Relaxed structures: Fm-3m Ag(100) on P4/nmm LaSF(001)

2 cells of Ag(100) on 1 of LaSF(001), with [010] along [100]; the film is strained by −1.1% and −1.1% in the plane and +1.5% along its normal. The learned potential PET-MAD placed the film on the substrate, for up to three pairs of terminations. DFT then relaxed up to 6 Å on each side of the interface, with the rest of the substrate held and the rest of the film rigid, and the same atoms of each slab alone.

The interface (Ag12F6La6S6), relaxed in r2SCAN+rVV10:
30
Lattice="4.0386 0 0 0 4.0386 0 0 0 44.8" pbc="T T F"
S 2.022 0.001 6.658
La 0.004 2.014 7.553
F 2.022 2.016 9.168
F 0.006 4.034 9.17
La 2.022 4.037 10.774
S 0 2.019 11.598
S 2.019 0 13.704
La 0 2.019 14.526
F 0 0 16.117
F 2.019 2.019 16.117
La 2.019 0 17.708
S 0 2.019 18.53
S 2.019 0 20.636
La 0.002 2.02 21.436
F 0.002 0.003 23.055
F 2.025 2.019 23.055
La 2.023 0.001 24.618
S 0.01 2.025 25.495
Ag 1.155 1.109 27.837
Ag 3.141 3.162 27.836
Ag 3.156 1.123 29.91
Ag 1.143 3.149 29.897
Ag 1.137 1.13 31.971
Ag 3.164 3.141 31.971
Ag 3.161 1.126 34.041
Ag 1.142 3.146 34.041
Ag 1.139 1.124 36.121
Ag 3.158 3.144 36.121
Ag 3.158 1.126 38.161
Ag 1.138 3.145 38.161

The strained slab of Fm-3m Ag(100) alone (Ag12), relaxed in r2SCAN+rVV10:
12
Lattice="4.0386 0 0 0 4.0386 0 0 0 24" pbc="T T F"
Ag 1.15 1.129 6.844
Ag 3.171 3.148 6.845
Ag 3.167 1.128 8.886
Ag 1.15 3.146 8.888
Ag 1.151 1.128 10.966
Ag 3.168 3.149 10.963
Ag 3.171 1.129 13.036
Ag 1.151 3.148 13.036
Ag 1.149 1.127 15.116
Ag 3.168 3.147 15.116
Ag 3.167 1.128 17.156
Ag 1.148 3.148 17.156
